Relaxed point defects in LaIrO3 (Pnma)

Each is one defect in a periodic cell, named by the atoms that it adds and removes. Nearby atoms may have rearranged, and its site needn't be the most stable one. Unless it was free, the lattice is the bulk crystal's, which may come from another functional.

Ca in place of one La atom (CaIr40La39O120, charge -1), relaxed in r2SCAN:
200
Lattice="5.8969 7.928 -10.8928 5.8969 -7.928 -10.8928 -11.7938 7.928 -5.4464" pbc="T T T"
O 3.127 5.943 -25.084
La -0.41 5.99 -24.385
O 1.158 4.374 -23.504
O 1.19 7.488 -23.465
O 4.109 4.373 -22.792
O -1.783 7.527 -22.791
La 2.518 5.949 -21.911
Ir 0.003 3.967 -21.786
Ir 5.899 3.964 -21.784
Ir 0.008 7.949 -21.795
La -2.482 9.911 -21.696
La 9.337 1.981 -21.598
O 0.176 5.953 -21.205
O 7.693 0.412 -20.783
O 1.786 3.551 -20.771
O 7.693 3.551 -20.783
O 1.795 8.347 -20.773
O 4.735 0.409 -20.068
O -1.157 3.553 -20.072
O 4.735 3.554 -20.068
O -1.158 8.347 -20.07
O 10.683 0.428 -20.033
O -2.769 5.948 -19.646
O 3.13 5.947 -19.637
La 0.42 1.981 -19.176
La 6.33 1.982 -19.198
La 0.433 9.909 -19.19
Ir 8.866 0.004 -19.068
Ir -2.946 3.964 -19.062
Ir 2.947 3.965 -19.059
Ir -2.947 7.932 -19.065
Ir -2.947 11.888 -19.065
La -0.43 5.953 -18.941
O -3.121 1.982 -18.477
O 2.764 1.981 -18.478
O 8.65 1.982 -18.501
O -3.121 9.91 -18.475
O 7.065 -0.411 -18.06
O -4.733 4.371 -18.052
O 1.157 4.377 -18.055
O 7.065 4.375 -18.06
O -4.736 7.516 -18.058
O -4.737 12.304 -18.059
O 1.161 7.517 -18.049
O -1.787 4.38 -17.351
O 4.111 -0.413 -17.345
O 4.111 4.376 -17.345
O -1.788 7.518 -17.345
O -0.206 1.981 -16.916
O 5.719 1.982 -16.925
O -0.176 9.91 -16.918
La 2.517 -1.983 -16.464
La 8.423 -1.976 -16.47
La -3.379 5.936 -16.46
La 2.517 5.945 -16.464
Ir -5.895 0.004 -16.32
Ir -0.005 0.003 -16.341
Ir 5.904 0 -16.341
Ir -5.895 3.96 -16.321
Ir -0.005 3.96 -16.341
Ir 5.903 3.964 -16.341
Ir 0 7.929 -16.334
La -2.568 1.98 -16.183
La 3.385 1.982 -16.213
La -2.514 9.91 -16.207
O 0.179 -1.982 -15.756
O 6.081 -1.981 -15.755
O 0.179 5.945 -15.757
O 6.081 5.945 -15.755
O -5.72 5.951 -15.761
O -5.72 13.868 -15.76
O 7.689 -4.375 -15.333
O -4.111 0.387 -15.328
O 1.789 0.413 -15.335
O 7.696 0.416 -15.34
O 7.696 3.549 -15.34
O -4.113 3.572 -15.327
O 1.789 3.55 -15.335
O -4.11 8.341 -15.33
O 1.791 8.343 -15.328
O -4.11 11.479 -15.331
O -1.167 0.414 -14.628
O 4.742 0.411 -14.626
O -1.167 3.549 -14.628
O 4.742 3.553 -14.625
O -1.157 8.342 -14.618
O -1.156 11.477 -14.618
O 3.128 -1.986 -14.196
O -2.77 5.947 -14.191
O 3.128 5.95 -14.196
La 0.426 1.981 -13.751
La 6.34 1.982 -13.753
Ca -5.45 1.987 -13.745
La -5.472 9.91 -13.739
La 0.443 9.91 -13.727
Ir 2.947 -3.97 -13.606
Ir -2.964 0.008 -13.616
Ir 2.95 0 -13.619
Ir -2.964 3.954 -13.616
Ir 2.95 3.964 -13.619
Ir -2.948 7.93 -13.613
Ir 2.947 7.934 -13.606
Ir -2.948 11.889 -13.614
La -0.438 -1.972 -13.488
La 5.47 -1.991 -13.483
La -6.308 5.902 -13.493
La -0.438 5.936 -13.488
La 5.47 5.957 -13.482
O -3.203 1.981 -13.065
O 2.767 1.982 -13.038
O -3.132 9.909 -13.028
O 1.157 -3.552 -12.607
O 1.161 -0.409 -12.61
O -4.711 4.398 -12.577
O 1.161 4.372 -12.61
O -4.739 7.515 -12.609
O 1.157 7.515 -12.607
O 4.108 -3.557 -11.895
O -1.786 -0.408 -11.899
O 4.107 -0.413 -11.903
O -7.679 4.367 -11.899
O -1.786 4.37 -11.899
O 4.107 4.377 -11.903
O -7.679 7.51 -11.904
O -1.789 7.516 -11.898
O 4.107 7.521 -11.894
O -7.678 12.31 -11.905
O 5.759 -5.946 -11.467
O -6.07 1.981 -11.538
O -0.188 1.981 -11.48
O 5.719 1.982 -11.485
O -6.075 9.91 -11.471
O -0.189 9.909 -11.467
La 2.52 -1.989 -11.016
La -3.38 5.939 -11.017
La 2.52 5.951 -11.016
Ir -0.001 0.003 -10.892
Ir 5.897 0.002 -10.896
Ir -5.889 3.942 -10.903
Ir -0.001 3.96 -10.892
Ir 5.896 3.961 -10.897
Ir -5.894 7.924 -10.893
Ir 0.002 7.927 -10.891
La -2.551 1.981 -10.827
La 3.379 1.983 -10.77
La -8.416 9.911 -10.77
La -2.524 9.909 -10.761
O 0.179 -1.981 -10.31
O -5.721 5.938 -10.313
O 0.179 5.944 -10.31
O 1.791 0.413 -9.885
O -4.102 3.543 -9.88
O 1.791 3.551 -9.884
O -4.11 8.34 -9.878
O -1.163 0.413 -9.18
O 4.738 0.415 -9.183
O -7.054 3.546 -9.176
O -1.163 3.55 -9.18
O 4.738 3.549 -9.183
O -7.055 8.339 -9.179
O 4.784 -4.391 -9.142
O 3.139 -1.983 -8.754
O -8.666 5.944 -8.753
O 3.14 5.947 -8.753
O -2.767 5.944 -8.745
La 0.422 1.981 -8.304
Ir 2.968 -3.967 -8.175
Ir -2.946 0.003 -8.165
Ir 2.956 -0.002 -8.17
Ir -2.946 3.96 -8.166
Ir 2.956 3.966 -8.17
Ir -8.843 7.928 -8.169
Ir -2.95 7.926 -8.166
La -0.426 -1.982 -8.042
La -6.327 5.939 -8.048
La -0.426 5.947 -8.042
O -3.123 1.982 -7.579
O 2.768 1.982 -7.591
O 1.163 -0.411 -7.161
O -4.736 4.374 -7.157
O 1.163 4.375 -7.162
O -10.631 7.521 -7.158
O -4.739 7.514 -7.162
O -1.786 -0.413 -6.45
O -7.685 4.373 -6.452
O -1.785 4.376 -6.451
O -7.684 7.511 -6.458
O -0.175 1.982 -6.028
La 2.526 -1.988 -5.576
La -9.276 5.954 -5.567
Ir 0.004 0 -5.444
Ir -5.897 3.962 -5.442
Ir 0.004 3.964 -5.444
La -2.513 1.982 -5.315
O 1.792 0.411 -4.439
O -4.106 3.549 -4.435
O -1.158 0.414 -3.727
O -1.157 3.551 -3.727
La 0.435 1.982 -2.841
O -3.119 1.982 -2.103

Zr in place of one La atom (Ir16La15O48Zr, charge +1), loosely relaxed in r2SCAN:
80
Lattice="0 0 10.8928 -5.8969 -7.928 5.4464 5.8969 -7.928 5.4464" pbc="T T T"
La -0.414 -1.984 2.838
O 1.169 -3.536 3.742
O -1.829 -3.582 4.47
O -0.192 -5.946 4.888
Ir -0.007 -7.938 5.453
La 3.379 -5.947 5.545
Ir -0.007 -3.955 5.453
La -2.548 -5.947 5.598
O 0.179 -1.944 6.012
O 1.81 -7.52 6.441
O 1.809 -4.372 6.441
O -4.304 -7.302 6.67
O -1.184 -7.496 7.158
O 4.853 -7.369 7.248
O -1.184 -4.391 7.159
O -2.766 -9.887 7.6
O 3.161 -9.887 7.59
La 0.447 -5.945 8.012
Ir -2.938 -11.884 8.168
Ir -2.985 -7.904 8.183
Ir 2.992 -7.889 8.172
La -0.418 -9.913 8.288
La -0.418 -1.975 8.29
O -3.394 -5.946 8.703
O 2.759 -5.944 8.788
O -4.802 -8.242 9.115
O 1.171 -11.474 9.204
O 1.194 -8.339 9.151
O 1.193 -3.551 9.151
O -1.767 -11.472 9.885
O -1.78 -8.35 9.862
O 4.112 -8.327 9.881
O -1.781 -3.54 9.86
O -0.179 -13.873 10.288
O -0.195 -5.945 10.283
La -3.368 -9.902 10.772
La 2.529 -9.869 10.773
Ir 0.011 -15.821 10.921
Ir 0.012 -11.924 10.914
Ir 0.01 -7.927 10.874
Ir 0.01 -3.964 10.873
La -2.526 -5.947 10.97
La 3.405 -5.946 11.04
O 0.206 -9.922 11.475
O 0.205 -1.968 11.476
O -4.094 -7.506 11.87
O 1.793 -7.508 11.9
O 1.792 -4.383 11.899
O 1.599 -12.509 12.106
O -1.156 -7.518 12.586
O 4.748 -7.513 12.592
O -1.157 -4.375 12.583
O -1.049 -12.444 12.684
O -2.737 -9.93 13.036
O 3.13 -9.932 13.047
Zr 0.447 -13.86 13.439
La 0.416 -5.944 13.498
Ir -2.907 -11.929 13.617
Ir 2.911 -11.915 13.628
Ir -2.942 -7.93 13.611
Ir 2.958 -7.936 13.617
Ir -2.941 -3.961 13.608
La -0.417 -9.907 13.729
O -3.111 -5.945 14.201
O 2.761 -5.946 14.174
O 1.072 -11.624 14.536
O 1.172 -8.367 14.639
O -4.726 -8.343 14.655
O -1.785 -11.492 15.325
O 4.129 -8.347 15.336
O -1.829 -8.311 15.366
O -0.126 -13.876 15.486
La -3.37 -9.953 16.221
La 2.532 -9.92 16.224
Ir 0.004 -15.819 16.283
Ir 0.003 -11.93 16.279
O 0.18 -9.949 16.901
O 1.804 -12.312 17.313
O -1.147 -12.303 18.036
La 0.449 -13.872 18.922

Zr in place of one La atom (Ir16La15O48Zr, charge +1), loosely relaxed in HSE06:
80
Lattice="0 0 10.8928 -5.8969 -7.928 5.4464 5.8969 -7.928 5.4464" pbc="T T T"
La -0.406 -1.981 2.838
O 1.177 -3.532 3.756
O -1.819 -3.578 4.457
O -0.204 -5.946 4.895
Ir -0.005 -7.937 5.452
La 3.368 -5.946 5.545
Ir -0.006 -3.956 5.453
La -2.542 -5.948 5.581
O 0.197 -1.945 6.006
O 1.804 -7.516 6.456
O 1.803 -4.376 6.455
O -4.308 -7.302 6.678
O -1.194 -7.495 7.141
O -1.194 -4.392 7.143
O 4.844 -7.37 7.236
O -2.748 -9.887 7.604
O 3.181 -9.886 7.596
La 0.437 -5.945 8.017
Ir -2.941 -11.886 8.166
Ir -2.988 -7.903 8.182
Ir 2.989 -7.887 8.179
La -0.406 -9.914 8.281
La -0.406 -1.975 8.284
O -3.397 -5.946 8.699
O 2.737 -5.944 8.777
O -4.791 -8.246 9.127
O 1.178 -11.471 9.221
O 1.196 -8.342 9.163
O 1.196 -3.548 9.164
O -1.776 -8.352 9.846
O -1.778 -3.54 9.845
O -1.76 -11.468 9.87
O 4.12 -8.326 9.867
O -0.199 -13.872 10.297
O -0.217 -5.945 10.294
La -3.36 -9.904 10.783
La 2.545 -9.858 10.768
Ir 0.009 -15.814 10.924
Ir 0.007 -11.929 10.918
Ir 0.008 -7.929 10.875
Ir 0.007 -3.962 10.874
La -2.536 -5.948 10.981
La 3.39 -5.947 11.026
O 0.226 -9.923 11.469
O 0.226 -1.967 11.47
O -4.102 -7.506 11.885
O 1.782 -7.506 11.914
O 1.781 -4.386 11.912
O 1.595 -12.509 12.113
O -1.162 -7.518 12.576
O 4.739 -7.506 12.576
O -1.164 -4.375 12.574
O -1.058 -12.443 12.674
O -2.717 -9.931 13.041
O 3.147 -9.932 13.051
Zr 0.44 -13.859 13.443
La 0.403 -5.944 13.505
Ir -2.911 -11.929 13.623
Ir 2.908 -11.915 13.626
Ir -2.942 -7.931 13.612
Ir 2.955 -7.935 13.615
Ir -2.942 -3.959 13.61
La -0.411 -9.91 13.729
O -3.131 -5.945 14.192
O 2.744 -5.946 14.167
O 1.081 -11.62 14.547
O 1.179 -8.371 14.652
O -4.719 -8.346 14.67
O -1.777 -11.494 15.31
O 4.136 -8.35 15.32
O -1.818 -8.315 15.351
O -0.137 -13.876 15.494
La -3.352 -9.962 16.214
La 2.541 -9.917 16.235
Ir 0.002 -15.823 16.28
Ir 0.001 -11.927 16.276
O 0.199 -9.948 16.894
O 1.796 -12.312 17.326
O -1.156 -12.309 18.021
La 0.441 -13.872 18.931

Zr in place of one La atom (Ir16La15O48Zr, atomic moments summing to 1 μB), loosely relaxed in HSE06:
80
Lattice="0 0 10.8928 -5.8969 -7.928 5.4464 5.8969 -7.928 5.4464" pbc="T T T"
La -0.399 -1.973 2.814
O 1.178 -3.528 3.753
O -1.81 -3.58 4.442
O -0.193 -5.951 4.893
Ir 5.825 -7.861 5.411
Ir -0.006 -3.956 5.45
La -2.545 -5.982 5.62
La 3.334 -5.931 5.555
O 0.186 -1.945 6.003
O 1.794 -7.515 6.468
O -4.447 -7.212 6.539
O 1.787 -4.378 6.476
O -1.134 -7.519 7.148
O -1.191 -4.4 7.143
O 4.8 -7.363 7.195
O -2.747 -9.926 7.601
O 3.184 -9.891 7.6
La 0.429 -5.95 8.045
Ir -2.983 -7.923 8.161
Ir 2.985 -7.889 8.177
La -0.429 -9.875 8.321
La -0.415 -1.975 8.288
O -3.399 -5.933 8.663
O 2.731 -5.942 8.774
O -4.846 -8.215 9.092
O 1.176 -11.465 9.213
O 1.212 -8.34 9.205
O 1.199 -3.536 9.176
O -1.782 -3.575 9.849
O -1.772 -11.459 9.878
O 4.124 -8.331 9.858
O -1.651 -8.395 10.012
O -0.278 -13.846 10.243
O -0.175 -5.961 10.339
La -3.358 -9.863 10.754
La 2.565 -9.877 10.764
Ir 0.002 -11.922 10.913
La -2.516 -6.002 10.931
Ir 0.007 -3.963 10.881
Ir 0.072 -7.945 10.964
La 3.409 -5.929 11.021
O 0.191 -1.945 11.437
O 0.282 -9.943 11.521
O -4.088 -7.523 11.87
O 1.861 -7.46 11.93
O 1.79 -4.369 11.908
O 1.61 -12.482 12.087
O -1.136 -7.528 12.637
O 4.75 -7.5 12.587
O -1.166 -4.395 12.569
O -1.061 -12.438 12.67
O -2.725 -9.927 13.031
O 3.16 -9.926 13.036
Zr 0.455 -13.876 13.399
La 0.42 -5.945 13.501
Ir -2.912 -11.92 13.626
Ir 2.906 -11.905 13.614
Ir -2.942 -7.929 13.617
Ir 2.964 -7.938 13.616
Ir -2.94 -3.971 13.604
La -0.418 -9.907 13.748
O 2.744 -5.958 14.186
O -3.129 -5.947 14.213
O 1.083 -11.606 14.542
O 1.188 -8.386 14.642
O -4.739 -8.332 14.64
O -1.785 -11.473 15.323
O 4.079 -8.423 15.299
O -1.828 -8.306 15.366
O -0.136 -13.877 15.478
La 2.532 -9.955 16.235
La -3.377 -9.925 16.238
Ir -0.006 -15.82 16.274
Ir 0.004 -11.932 16.273
Ir 0.009 -7.944 16.342
O 0.195 -9.955 16.913
O 1.808 -12.341 17.31
O -1.152 -12.316 18.02
La 0.45 -13.868 18.913
Ir -2.935 -11.899 19.065
